Relaxed structures from a DFT study of Cl at the Σ5 (001) twist grain boundary in fcc Ir

They can include metastable forms and reference structures, such as a clean host or a free molecule. Learned potentials proposed many of the starting structures, and made any amorphous part.

A periodic cell (ClIr139), relaxed in r2SCAN with the first 20 atoms held:
140
Lattice="6.0794 6.0794 0 -6.0794 6.0794 0 -1.2228 -2.4329 27.4378" pbc="T T T"
Ir -0.001 0.001 0.864
Ir -0.001 6.08 0.864
Ir -1.23 2.445 1.172
Ir 1.23 3.635 1.172
Ir -2.444 4.85 1.172
Ir 3.635 4.849 1.172
Ir -3.634 7.31 1.171
Ir 2.445 7.31 1.171
Ir -1.23 8.524 1.172
Ir 1.23 9.714 1.172
Ir -1.815 -0.624 26.271
Ir -0.621 1.839 26.271
Ir -3.026 3.052 26.274
Ir 3.053 3.052 26.274
Ir -5.492 4.243 26.271
Ir 0.587 4.243 26.271
Ir -1.815 5.455 26.271
Ir -0.621 7.919 26.271
Ir -4.259 6.686 26.572
Ir 1.82 6.686 26.572
Ir 0.606 1.81 2.997
Ir -3.041 3.04 3.038
Ir 3.038 3.039 3.038
Ir -0.607 4.268 2.998
Ir -4.268 5.473 3
Ir 1.811 5.473 2.999
Ir -1.811 6.685 2.999
Ir 4.268 6.685 3
Ir 0.605 7.889 2.998
Ir -0.606 10.347 2.999
Ir -0.002 -0.001 4.936
Ir -1.206 2.433 4.934
Ir 1.202 3.644 4.935
Ir -2.436 4.873 4.935
Ir 3.643 4.872 4.936
Ir -0.003 6.078 4.938
Ir -3.646 7.284 4.935
Ir 2.433 7.282 4.935
Ir -1.207 8.513 4.934
Ir 1.202 9.723 4.936
Ir 0.618 1.82 6.857
Ir -3.042 3.038 6.857
Ir 3.032 3.037 6.864
Ir -0.627 4.256 6.856
Ir -4.258 5.46 6.851
Ir 1.815 5.453 6.852
Ir -1.824 6.702 6.855
Ir 4.254 6.698 6.855
Ir 0.621 7.897 6.853
Ir -0.622 10.33 6.853
Ir -0.008 -0.003 8.767
Ir -1.213 2.433 8.779
Ir 1.199 3.645 8.781
Ir -2.438 4.875 8.779
Ir 3.646 4.87 8.772
Ir -0.007 6.072 8.774
Ir -3.654 7.279 8.783
Ir 2.428 7.277 8.772
Ir -1.209 8.509 8.781
Ir 1.202 9.725 8.772
Ir -1.809 0.597 10.706
Ir 0.592 1.807 10.717
Ir -3.041 3.044 10.669
Ir 3.033 3.036 10.68
Ir -0.609 4.259 10.721
Ir -4.279 5.473 10.704
Ir 1.817 5.464 10.704
Ir -1.826 6.682 10.718
Ir 0.601 7.893 10.697
Ir -0.61 10.341 10.707
Ir -1.233 2.434 12.547
Ir 2.479 7.322 12.534
Ir -4.887 3.617 12.55
Ir 1.238 3.625 12.558
Ir -2.579 4.78 12.586
Ir 3.64 4.848 12.55
Ir -3.651 7.297 12.557
Ir -1.249 8.523 12.557
Ir 0.151 6.166 12.694
Ir -0.021 -0.008 12.855
Cl -1.358 5.481 14.309
Ir -3.078 2.961 14.639
Ir 3.032 3.027 14.592
Ir -0.613 1.825 14.903
Ir 0.63 4.244 14.941
Ir -5.469 4.29 14.91
Ir 4.269 5.483 14.895
Ir -4.31 6.685 14.886
Ir 1.804 6.663 14.897
Ir -0.58 7.947 14.915
Ir -2.437 1.23 16.733
Ir 1.228 2.424 16.734
Ir -3.632 4.872 16.712
Ir 2.44 4.857 16.748
Ir -2.435 7.31 16.737
Ir 1.249 8.52 16.727
Ir -1.223 9.73 16.728
Ir -0.004 0.013 16.777
Ir -1.243 3.635 16.757
Ir 0.012 6.095 16.805
Ir -1.839 5.48 18.638
Ir -1.831 -0.606 18.674
Ir -0.6 1.822 18.68
Ir 3.04 3.049 18.664
Ir -3.038 3.051 18.662
Ir -5.472 4.248 18.662
Ir 0.599 4.246 18.664
Ir -4.236 6.687 18.664
Ir 1.841 6.694 18.679
Ir -0.607 7.912 18.659
Ir 0.001 0.007 20.587
Ir -2.439 1.226 20.585
Ir -4.872 2.423 20.59
Ir 1.211 2.426 20.593
Ir -1.22 3.657 20.579
Ir -3.647 4.864 20.588
Ir 2.437 4.853 20.581
Ir 0 6.073 20.594
Ir -2.427 7.306 20.588
Ir -1.202 9.737 20.576
Ir -1.823 -0.595 22.507
Ir -0.611 1.816 22.51
Ir -3.053 3.042 22.502
Ir 3.029 3.043 22.502
Ir -5.462 4.254 22.507
Ir 0.62 4.252 22.506
Ir -1.822 5.482 22.506
Ir -4.255 6.687 22.512
Ir 1.822 6.687 22.513
Ir -0.613 7.895 22.508
Ir 0.01 0.004 24.447
Ir -2.449 1.215 24.443
Ir -4.864 2.422 24.449
Ir 1.218 2.421 24.449
Ir -1.222 3.646 24.402
Ir -3.651 4.875 24.44
Ir 2.431 4.873 24.441
Ir 0.01 6.078 24.446
Ir -2.444 7.295 24.443
Ir -1.218 9.728 24.401

A periodic cell (ClIr139), relaxed in r2SCAN with the first 20 atoms held:
140
Lattice="6.0794 6.0794 0 -6.0794 6.0794 0 -1.2228 -2.4329 27.4378" pbc="T T T"
Ir -0.001 0.001 0.864
Ir -0.001 6.08 0.864
Ir -1.23 2.445 1.172
Ir 1.23 3.635 1.172
Ir -2.444 4.85 1.172
Ir 3.635 4.849 1.172
Ir -3.634 7.31 1.171
Ir 2.445 7.31 1.171
Ir -1.23 8.524 1.172
Ir 1.23 9.714 1.172
Ir -1.815 -0.624 26.271
Ir -0.621 1.839 26.271
Ir -3.026 3.052 26.274
Ir 3.053 3.052 26.274
Ir -5.492 4.243 26.271
Ir 0.587 4.243 26.271
Ir -1.815 5.455 26.271
Ir -0.621 7.919 26.271
Ir -4.259 6.686 26.572
Ir 1.82 6.686 26.572
Ir 0.608 1.81 2.997
Ir -3.037 3.041 3.038
Ir 3.043 3.04 3.039
Ir -0.603 4.268 2.998
Ir -4.265 5.474 2.999
Ir 1.814 5.474 3
Ir -1.808 6.686 2.999
Ir 4.271 6.686 2.999
Ir 0.608 7.891 2.998
Ir -0.603 10.349 2.997
Ir 0.005 0.001 4.938
Ir -1.199 2.436 4.935
Ir 1.208 3.646 4.934
Ir -2.431 4.875 4.935
Ir 3.649 4.877 4.936
Ir 0.005 6.081 4.936
Ir -3.64 7.286 4.935
Ir 2.439 7.287 4.936
Ir -1.2 8.515 4.937
Ir 1.209 9.726 4.935
Ir -1.818 6.698 6.849
Ir 0.63 1.823 6.855
Ir -3.028 3.042 6.864
Ir 3.046 3.042 6.857
Ir -0.615 4.259 6.858
Ir -4.253 5.456 6.856
Ir 1.829 5.46 6.855
Ir 4.267 6.705 6.852
Ir 0.625 7.907 6.853
Ir -0.617 10.341 6.854
Ir 0.011 0.007 8.774
Ir -1.195 2.432 8.782
Ir 1.217 3.645 8.779
Ir -2.422 4.88 8.783
Ir 3.654 4.88 8.773
Ir 0.012 6.081 8.767
Ir -3.638 7.283 8.78
Ir 2.437 7.288 8.772
Ir -1.197 8.511 8.771
Ir 1.213 9.729 8.781
Ir -1.813 0.615 10.704
Ir 0.613 1.821 10.722
Ir -3.027 3.042 10.679
Ir 3.046 3.033 10.669
Ir -0.587 4.273 10.717
Ir -4.25 5.476 10.718
Ir 1.813 5.482 10.707
Ir -1.797 6.684 10.705
Ir 0.615 7.897 10.707
Ir -0.596 10.345 10.695
Ir 1.24 3.645 12.547
Ir 3.607 4.835 12.532
Ir -1.184 8.542 12.549
Ir -1.231 2.454 12.559
Ir -4.823 3.636 12.557
Ir -2.423 4.859 12.556
Ir 2.446 7.31 12.552
Ir -3.491 7.377 12.592
Ir -0.145 -0.093 12.691
Ir 0.031 6.084 12.855
Cl -4.73 6.684 14.306
Ir -3.043 3.054 14.592
Ir 3.067 3.122 14.638
Ir -0.645 1.835 14.944
Ir -5.513 4.21 14.912
Ir 0.598 4.254 14.9
Ir -1.781 5.477 14.887
Ir 4.264 5.497 14.9
Ir 1.799 6.679 14.894
Ir -0.624 7.869 14.912
Ir -2.454 1.222 16.748
Ir -1.238 3.656 16.731
Ir -3.656 4.849 16.738
Ir 2.423 4.849 16.733
Ir -2.461 7.288 16.712
Ir 1.214 8.509 16.73
Ir -1.257 9.719 16.725
Ir -0.02 -0.011 16.804
Ir 1.232 2.444 16.759
Ir -0.005 6.071 16.776
Ir -4.251 6.68 18.646
Ir -1.852 -0.614 18.673
Ir -0.61 1.833 18.664
Ir -3.053 3.029 18.665
Ir 3.026 3.028 18.661
Ir -5.48 4.246 18.659
Ir 0.592 4.257 18.68
Ir -1.854 5.473 18.658
Ir 1.819 6.686 18.681
Ir -0.617 7.911 18.662
Ir -0.007 -0.008 20.594
Ir -2.441 1.235 20.581
Ir -4.893 2.42 20.584
Ir 1.203 2.421 20.586
Ir -1.228 3.653 20.585
Ir -3.656 4.863 20.588
Ir 2.435 4.864 20.585
Ir -0.006 6.058 20.587
Ir -2.434 7.303 20.587
Ir -1.225 9.734 20.582
Ir -1.827 -0.597 22.509
Ir -0.62 1.814 22.506
Ir -3.06 3.042 22.502
Ir 3.023 3.043 22.501
Ir 0.611 4.248 22.51
Ir -5.467 4.25 22.507
Ir -1.83 5.482 22.506
Ir -4.262 6.687 22.511
Ir 1.817 6.685 22.512
Ir -0.618 7.891 22.508
Ir 0.006 0.002 24.446
Ir -2.452 1.215 24.445
Ir -4.867 2.42 24.441
Ir 1.215 2.422 24.442
Ir -1.223 3.645 24.407
Ir -3.655 4.872 24.44
Ir 2.427 4.873 24.439
Ir 0.007 6.078 24.447
Ir -2.45 7.293 24.444
Ir -1.222 9.726 24.407

A periodic cell (ClIr139), relaxed in r2SCAN with the first 20 atoms held:
140
Lattice="6.0794 6.0794 0 -6.0794 6.0794 0 -1.2228 -2.4329 27.4378" pbc="T T T"
Ir -0.001 0.001 0.864
Ir -0.001 6.08 0.864
Ir -1.23 2.445 1.172
Ir 1.23 3.635 1.172
Ir -2.444 4.85 1.172
Ir 3.635 4.849 1.172
Ir -3.634 7.31 1.171
Ir 2.445 7.31 1.171
Ir -1.23 8.524 1.172
Ir 1.23 9.714 1.172
Ir -1.815 -0.624 26.271
Ir -0.621 1.839 26.271
Ir -3.026 3.052 26.274
Ir 3.053 3.052 26.274
Ir -5.492 4.243 26.271
Ir 0.587 4.243 26.271
Ir -1.815 5.455 26.271
Ir -0.621 7.919 26.271
Ir -4.259 6.686 26.572
Ir 1.82 6.686 26.572
Ir 0.607 1.81 2.998
Ir -3.037 3.041 3.038
Ir 3.039 3.042 3.039
Ir -0.603 4.272 2.993
Ir -4.264 5.474 3.002
Ir 1.813 5.477 3
Ir -1.809 6.69 3.001
Ir 4.269 6.686 3.001
Ir 0.608 7.894 2.999
Ir -0.604 10.351 2.992
Ir 0.002 0.003 4.937
Ir -1.2 2.439 4.933
Ir 1.206 3.65 4.937
Ir -2.433 4.879 4.935
Ir 3.646 4.877 4.934
Ir 0.002 6.085 4.937
Ir -3.643 7.288 4.936
Ir 2.44 7.288 4.935
Ir -1.202 8.517 4.936
Ir 1.208 9.728 4.935
Ir -0.619 4.265 6.849
Ir 0.627 1.824 6.854
Ir -3.022 3.044 6.862
Ir 3.042 3.045 6.856
Ir -4.255 5.461 6.855
Ir 1.812 5.467 6.861
Ir -1.818 6.706 6.854
Ir 4.26 6.694 6.857
Ir 0.627 7.92 6.858
Ir -0.62 10.341 6.853
Ir 0.016 0.008 8.772
Ir -1.214 2.446 8.762
Ir 1.208 3.644 8.778
Ir -2.43 4.89 8.786
Ir 3.658 4.887 8.768
Ir 0.011 6.086 8.772
Ir -3.639 7.285 8.804
Ir 2.434 7.294 8.767
Ir -1.203 8.516 8.781
Ir 1.21 9.731 8.778
Ir 3.058 3.057 10.637
Ir -1.805 0.608 10.709
Ir 0.594 1.804 10.68
Ir -3.027 3.04 10.667
Ir -0.61 4.273 10.709
Ir -4.248 5.496 10.73
Ir 1.816 5.489 10.694
Ir -1.803 6.69 10.705
Ir 0.612 7.902 10.712
Ir -0.595 10.373 10.713
Ir -1.209 2.434 12.541
Ir -4.826 3.656 12.531
Ir 1.209 3.677 12.5
Ir 3.626 4.851 12.539
Ir 2.45 7.313 12.547
Ir -1.166 8.55 12.533
Ir -2.434 4.816 12.552
Ir -0.073 -0.035 12.802
Ir -0.01 6.076 12.85
Cl -3.644 7.762 13.127
Ir -3.052 3.017 14.588
Ir 3.119 3.182 14.752
Ir -0.617 1.802 14.896
Ir -5.508 4.229 14.89
Ir 0.577 4.275 14.881
Ir -1.825 5.465 14.884
Ir 4.278 5.512 14.906
Ir -4.344 6.541 14.854
Ir 1.8 6.679 14.887
Ir -0.605 7.865 14.885
Ir -2.449 1.223 16.735
Ir 1.214 2.427 16.72
Ir -1.238 3.631 16.72
Ir -3.655 4.841 16.736
Ir 2.415 4.856 16.736
Ir -2.442 7.288 16.725
Ir 1.218 8.504 16.733
Ir -1.23 9.719 16.742
Ir 0.001 -0.002 16.773
Ir -0.009 6.07 16.764
Ir -1.847 -0.612 18.668
Ir -0.611 1.822 18.662
Ir -3.049 3.028 18.667
Ir 3.025 3.03 18.66
Ir -5.477 4.239 18.669
Ir 0.602 4.239 18.661
Ir -1.846 5.464 18.658
Ir -4.251 6.679 18.67
Ir 1.824 6.682 18.677
Ir -0.615 7.907 18.659
Ir -0.005 -0.013 20.592
Ir -2.434 1.218 20.587
Ir -4.881 2.422 20.589
Ir 1.202 2.417 20.587
Ir -1.223 3.648 20.576
Ir -3.649 4.863 20.591
Ir 2.424 4.856 20.59
Ir -0.007 6.063 20.586
Ir -2.43 7.3 20.585
Ir -1.226 9.73 20.581
Ir -1.828 -0.6 22.507
Ir -0.617 1.811 22.508
Ir -3.056 3.039 22.502
Ir 3.023 3.039 22.5
Ir -5.466 4.248 22.506
Ir 0.614 4.247 22.507
Ir -1.827 5.479 22.507
Ir -4.261 6.685 22.512
Ir 1.818 6.684 22.511
Ir -0.616 7.889 22.508
Ir 0.008 0 24.446
Ir -2.451 1.214 24.445
Ir -4.866 2.42 24.442
Ir 1.214 2.42 24.443
Ir -1.221 3.645 24.403
Ir -3.652 4.871 24.441
Ir 2.427 4.872 24.441
Ir 0.006 6.078 24.446
Ir -2.45 7.293 24.445
Ir -1.222 9.725 24.403

A periodic cell (ClIr139), relaxed in r2SCAN with the first 20 atoms held:
140
Lattice="6.0794 6.0794 0 -6.0794 6.0794 0 -1.2228 -2.4329 27.4378" pbc="T T T"
Ir -0.001 0.001 0.864
Ir -0.001 6.08 0.864
Ir -1.23 2.445 1.172
Ir 1.23 3.635 1.172
Ir -2.444 4.85 1.172
Ir 3.635 4.849 1.172
Ir -3.634 7.31 1.171
Ir 2.445 7.31 1.171
Ir -1.23 8.524 1.172
Ir 1.23 9.714 1.172
Ir -1.815 -0.624 26.271
Ir -0.621 1.839 26.271
Ir -3.026 3.052 26.274
Ir 3.053 3.052 26.274
Ir -5.492 4.243 26.271
Ir 0.587 4.243 26.271
Ir -1.815 5.455 26.271
Ir -0.621 7.919 26.271
Ir -4.259 6.686 26.572
Ir 1.82 6.686 26.572
Ir 0.605 1.813 2.998
Ir -3.04 3.042 3.038
Ir 3.039 3.043 3.038
Ir -0.605 4.271 2.999
Ir -4.268 5.475 2.998
Ir 1.811 5.475 2.999
Ir -1.811 6.689 3
Ir 4.268 6.688 2.999
Ir 0.605 7.892 2.999
Ir -0.605 10.351 2.999
Ir 0 0.005 4.937
Ir -1.205 2.438 4.935
Ir 1.205 3.649 4.935
Ir -2.434 4.879 4.936
Ir 3.644 4.88 4.934
Ir -0.001 6.084 4.937
Ir -3.645 7.289 4.934
Ir 2.434 7.288 4.934
Ir -1.207 8.518 4.936
Ir 1.202 9.728 4.936
Ir 0.624 1.827 6.856
Ir -3.04 3.046 6.857
Ir 3.038 3.051 6.864
Ir -0.618 4.26 6.851
Ir -4.261 5.462 6.854
Ir 1.821 5.465 6.859
Ir -1.827 6.704 6.852
Ir 4.258 6.709 6.855
Ir 0.621 7.908 6.855
Ir -0.625 10.346 6.852
Ir -0.006 0.011 8.774
Ir -1.203 2.441 8.779
Ir 1.201 3.657 8.783
Ir -2.432 4.88 8.771
Ir 3.647 4.883 8.781
Ir -0.001 6.091 8.768
Ir -3.649 7.291 8.782
Ir 2.434 7.295 8.78
Ir -1.207 8.516 8.772
Ir 1.201 9.733 8.772
Ir -1.818 0.612 10.721
Ir 0.604 1.829 10.718
Ir -3.032 3.044 10.668
Ir 3.039 3.052 10.68
Ir -0.605 4.283 10.706
Ir -4.265 5.483 10.695
Ir 1.808 5.49 10.718
Ir -1.818 6.692 10.706
Ir 0.599 7.893 10.708
Ir -0.614 10.345 10.705
Ir -4.834 3.607 12.532
Ir 2.438 7.318 12.548
Ir -1.228 8.52 12.549
Ir -1.296 2.583 12.588
Ir 1.221 3.657 12.555
Ir 3.626 4.846 12.56
Ir -2.464 4.891 12.552
Ir -3.632 7.336 12.559
Ir 0.093 -0.147 12.695
Ir -0.001 6.104 12.855
Cl -0.61 1.352 14.309
Ir 3.019 3.042 14.591
Ir -3.123 3.074 14.641
Ir -5.501 4.265 14.902
Ir 0.598 4.304 14.889
Ir 4.241 5.44 14.942
Ir -1.794 5.464 14.909
Ir -4.218 6.649 14.907
Ir 1.819 6.687 14.896
Ir -0.605 7.885 14.899
Ir 1.228 2.428 16.735
Ir -1.212 3.623 16.709
Ir -3.646 4.83 16.73
Ir 2.419 4.849 16.734
Ir -2.435 7.292 16.732
Ir 1.23 8.508 16.731
Ir -1.231 9.709 16.744
Ir 0.009 -0.018 16.805
Ir -2.453 1.232 16.761
Ir 0.008 6.079 16.776
Ir -0.605 1.831 18.637
Ir -1.84 -0.604 18.662
Ir -3.033 3.031 18.662
Ir 3.042 3.032 18.662
Ir -5.467 4.231 18.674
Ir 0.604 4.231 18.656
Ir -1.838 5.467 18.664
Ir -4.253 6.682 18.668
Ir 1.818 6.673 18.687
Ir -0.611 7.903 18.675
Ir -0.003 -0.013 20.594
Ir -2.427 1.221 20.587
Ir -4.873 2.431 20.585
Ir 1.205 2.418 20.588
Ir -1.219 3.65 20.58
Ir -3.652 4.86 20.59
Ir 2.43 4.857 20.593
Ir 0.011 6.067 20.587
Ir -2.428 7.285 20.583
Ir -1.233 9.724 20.573
Ir -1.825 -0.602 22.506
Ir -0.614 1.81 22.507
Ir -3.054 3.04 22.501
Ir 3.025 3.038 22.502
Ir -5.464 4.25 22.508
Ir 0.615 4.247 22.507
Ir -1.823 5.479 22.507
Ir -4.256 6.685 22.512
Ir 1.823 6.683 22.515
Ir -0.61 7.89 22.508
Ir 0.006 -0.001 24.445
Ir -2.449 1.216 24.445
Ir -4.864 2.421 24.441
Ir 1.216 2.419 24.441
Ir -1.22 3.645 24.4
Ir -3.652 4.873 24.448
Ir 2.429 4.87 24.447
Ir 0.01 6.08 24.446
Ir -2.447 7.292 24.444
Ir -1.222 9.722 24.401

A periodic cell (ClIr139), relaxed in r2SCAN with the first 20 atoms held:
140
Lattice="6.0794 6.0794 0 -6.0794 6.0794 0 -1.2228 -2.4329 27.4378" pbc="T T T"
Ir -0.001 0.001 0.864
Ir -0.001 6.08 0.864
Ir -1.23 2.445 1.172
Ir 1.23 3.635 1.172
Ir -2.444 4.85 1.172
Ir 3.635 4.849 1.172
Ir -3.634 7.31 1.171
Ir 2.445 7.31 1.171
Ir -1.23 8.524 1.172
Ir 1.23 9.714 1.172
Ir -1.815 -0.624 26.271
Ir -0.621 1.839 26.271
Ir -3.026 3.052 26.274
Ir 3.053 3.052 26.274
Ir -5.492 4.243 26.271
Ir 0.587 4.243 26.271
Ir -1.815 5.455 26.271
Ir -0.621 7.919 26.271
Ir -4.259 6.686 26.572
Ir 1.82 6.686 26.572
Ir 0.607 1.808 2.991
Ir -3.041 3.038 3.038
Ir 3.042 3.038 3.039
Ir -0.606 4.265 2.999
Ir -4.267 5.472 3.002
Ir 1.812 5.47 3.002
Ir -1.811 6.682 3
Ir 4.267 6.685 3.001
Ir 0.605 7.887 2.993
Ir -0.605 10.348 2.999
Ir 0.001 -0.002 4.937
Ir -1.205 2.431 4.935
Ir 1.204 3.642 4.936
Ir -2.437 4.871 4.935
Ir 3.646 4.871 4.936
Ir 0.001 6.073 4.937
Ir -3.643 7.282 4.934
Ir 2.436 7.28 4.935
Ir -1.204 8.509 4.937
Ir 1.202 9.72 4.933
Ir 0.623 7.894 6.849
Ir 0.624 1.817 6.852
Ir -3.053 3.035 6.862
Ir 3.04 3.034 6.856
Ir -0.624 4.238 6.859
Ir -4.258 5.465 6.857
Ir 1.822 5.452 6.854
Ir -1.808 6.691 6.86
Ir 4.258 6.697 6.854
Ir -0.624 10.334 6.855
Ir -0.012 -0.009 8.773
Ir -1.205 2.426 8.778
Ir 1.208 3.642 8.781
Ir -2.431 4.864 8.767
Ir 3.643 4.873 8.803
Ir -0.007 6.072 8.771
Ir -3.654 7.27 8.768
Ir 2.434 7.269 8.786
Ir -1.204 8.514 8.779
Ir 1.218 9.712 8.761
Ir 3.028 3.022 10.637
Ir -1.828 0.583 10.73
Ir 0.6 1.786 10.714
Ir -3.046 3.038 10.666
Ir -0.607 4.258 10.712
Ir -4.271 5.47 10.709
Ir 1.807 5.469 10.703
Ir -1.811 6.669 10.694
Ir 0.616 7.886 10.709
Ir -0.59 10.355 10.68
Ir -1.246 2.424 12.531
Ir -4.864 3.645 12.542
Ir 1.175 3.61 12.532
Ir -2.443 4.844 12.546
Ir -3.619 7.306 12.541
Ir -1.201 8.48 12.498
Ir 2.441 7.342 12.552
Ir 0.08 0.029 12.803
Ir 0.02 6.079 12.85
Cl 3.642 4.392 13.127
Ir -3.041 3.063 14.587
Ir 2.947 2.898 14.752
Ir -0.587 1.85 14.893
Ir -5.479 4.277 14.895
Ir 0.589 4.293 14.884
Ir -1.814 5.482 14.889
Ir 4.331 5.618 14.855
Ir -4.292 6.649 14.905
Ir 1.813 6.695 14.882
Ir -0.593 7.884 14.883
Ir -2.44 1.237 16.736
Ir 1.22 2.439 16.744
Ir -1.228 3.654 16.731
Ir -3.646 4.856 16.735
Ir 2.427 4.87 16.726
Ir -2.43 7.302 16.737
Ir 1.228 8.527 16.723
Ir -1.224 9.731 16.717
Ir -0.01 0.006 16.774
Ir -0.001 6.092 16.764
Ir -1.841 -0.599 18.662
Ir -0.612 1.839 18.669
Ir -3.044 3.05 18.667
Ir 3.041 3.049 18.661
Ir -5.479 4.256 18.661
Ir 0.604 4.251 18.659
Ir -1.837 5.477 18.67
Ir -4.245 6.691 18.675
Ir 1.833 6.695 18.665
Ir -0.612 7.919 18.66
Ir -0.002 -0.003 20.592
Ir -2.435 1.226 20.591
Ir -4.874 2.43 20.584
Ir 1.207 2.427 20.588
Ir -1.216 3.655 20.582
Ir -3.649 4.87 20.587
Ir 2.426 4.868 20.586
Ir -0.001 6.081 20.586
Ir -2.427 7.312 20.59
Ir -1.221 9.74 20.579
Ir -1.825 -0.595 22.507
Ir -0.614 1.818 22.506
Ir -3.054 3.046 22.502
Ir 3.025 3.046 22.501
Ir -5.463 4.255 22.508
Ir 0.615 4.256 22.508
Ir -1.824 5.485 22.507
Ir -4.258 6.69 22.511
Ir 1.821 6.691 22.512
Ir -0.614 7.898 22.508
Ir 0.008 0.003 24.446
Ir -2.449 1.217 24.445
Ir -4.865 2.423 24.443
Ir 1.215 2.423 24.443
Ir -1.22 3.647 24.401
Ir -3.651 4.875 24.441
Ir 2.428 4.876 24.442
Ir 0.009 6.083 24.447
Ir -2.45 7.296 24.445
Ir -1.221 9.727 24.402

A periodic cell (ClIr139), relaxed in r2SCAN with the first 20 atoms held:
140
Lattice="6.0794 6.0794 0 -6.0794 6.0794 0 -1.2228 -2.4329 27.4378" pbc="T T T"
Ir -0.001 0.001 0.864
Ir -0.001 6.08 0.864
Ir -1.23 2.445 1.172
Ir 1.23 3.635 1.172
Ir -2.444 4.85 1.172
Ir 3.635 4.849 1.172
Ir -3.634 7.31 1.171
Ir 2.445 7.31 1.171
Ir -1.23 8.524 1.172
Ir 1.23 9.714 1.172
Ir -1.815 -0.624 26.271
Ir -0.621 1.839 26.271
Ir -3.026 3.052 26.274
Ir 3.053 3.052 26.274
Ir -5.492 4.243 26.271
Ir 0.587 4.243 26.271
Ir -1.815 5.455 26.271
Ir -0.621 7.919 26.271
Ir -4.259 6.686 26.572
Ir 1.82 6.686 26.572
Ir 0.603 1.811 2.999
Ir -3.04 3.043 3.038
Ir 3.038 3.038 3.039
Ir -0.604 4.269 3.001
Ir -4.27 5.474 2.993
Ir 1.81 5.474 2.992
Ir -1.81 6.687 3
Ir 4.266 6.688 3.001
Ir 0.606 7.893 3.001
Ir -0.609 10.349 3.001
Ir -0.004 0.001 4.936
Ir -1.208 2.438 4.935
Ir 1.203 3.644 4.935
Ir -2.439 4.879 4.931
Ir 3.643 4.876 4.935
Ir -0.002 6.08 4.937
Ir -3.649 7.284 4.936
Ir 2.433 7.287 4.936
Ir -1.207 8.515 4.936
Ir 1.201 9.725 4.936
Ir 0.614 1.81 6.861
Ir 3.037 3.039 6.856
Ir -3.043 3.055 6.862
Ir -0.613 4.259 6.858
Ir -4.263 5.459 6.85
Ir 1.819 5.458 6.851
Ir -1.823 6.705 6.854
Ir 4.24 6.704 6.858
Ir 0.62 7.902 6.854
Ir -0.626 10.338 6.855
Ir -0.006 0.008 8.772
Ir -1.213 2.432 8.767
Ir 1.194 3.656 8.768
Ir -2.444 4.864 8.761
Ir 3.643 4.873 8.781
Ir -0.007 6.092 8.774
Ir -3.644 7.284 8.778
Ir 2.429 7.286 8.778
Ir -1.204 8.518 8.805
Ir 1.191 9.727 8.785
Ir 3.023 3.053 10.636
Ir -1.821 0.609 10.71
Ir 0.591 1.814 10.693
Ir -3.038 3.051 10.667
Ir -0.607 4.274 10.71
Ir -4.271 5.466 10.708
Ir 1.788 5.481 10.713
Ir -1.802 6.671 10.681
Ir 0.585 7.91 10.731
Ir -0.608 10.351 10.707
Ir -1.231 2.442 12.544
Ir 1.23 3.623 12.54
Ir -2.435 4.864 12.542
Ir 3.611 4.908 12.53
Ir -3.675 7.285 12.497
Ir 2.428 7.33 12.531
Ir -4.813 3.645 12.554
Ir 0.036 6.001 12.802
Ir 0.005 -0.015 12.852
Cl -1.693 8.519 13.136
Ir -3.018 3.035 14.59
Ir 2.886 3.132 14.752
Ir -0.609 1.809 14.894
Ir -5.468 4.259 14.887
Ir 0.561 4.284 14.908
Ir -1.806 5.477 14.892
Ir 4.292 5.484 14.882
Ir -4.281 6.667 14.878
Ir 1.845 6.656 14.886
Ir -0.46 7.82 14.851
Ir -2.433 1.217 16.737
Ir 1.22 2.423 16.737
Ir -1.232 3.639 16.731
Ir -3.636 4.85 16.724
Ir 2.433 4.857 16.748
Ir -2.432 7.297 16.72
Ir 1.239 8.512 16.736
Ir -1.215 9.723 16.719
Ir 0.008 0 16.764
Ir 0 6.087 16.776
Ir -1.833 -0.609 18.66
Ir -0.609 1.83 18.669
Ir -3.035 3.038 18.666
Ir 3.044 3.032 18.66
Ir -5.468 4.241 18.658
Ir 0.611 4.239 18.669
Ir -1.83 5.475 18.662
Ir -4.242 6.685 18.667
Ir 1.834 6.686 18.677
Ir -0.605 7.913 18.662
Ir 0.007 -0.01 20.585
Ir -2.43 1.219 20.588
Ir -4.873 2.427 20.592
Ir 1.212 2.42 20.59
Ir -1.215 3.652 20.58
Ir -3.645 4.863 20.584
Ir 2.432 4.861 20.588
Ir 0.002 6.071 20.593
Ir -2.424 7.303 20.586
Ir -1.217 9.735 20.579
Ir -1.821 -0.598 22.508
Ir -0.611 1.812 22.507
Ir -3.052 3.043 22.502
Ir 3.029 3.042 22.5
Ir 0.618 4.25 22.507
Ir -5.461 4.252 22.508
Ir -1.823 5.481 22.508
Ir -4.255 6.686 22.513
Ir 1.825 6.687 22.511
Ir -0.612 7.892 22.508
Ir 0.01 0.001 24.447
Ir -2.448 1.214 24.445
Ir -4.863 2.421 24.443
Ir 1.216 2.421 24.443
Ir -1.219 3.646 24.401
Ir -3.649 4.874 24.443
Ir 2.43 4.872 24.442
Ir 0.01 6.08 24.446
Ir -2.447 7.295 24.445
Ir -1.22 9.724 24.402
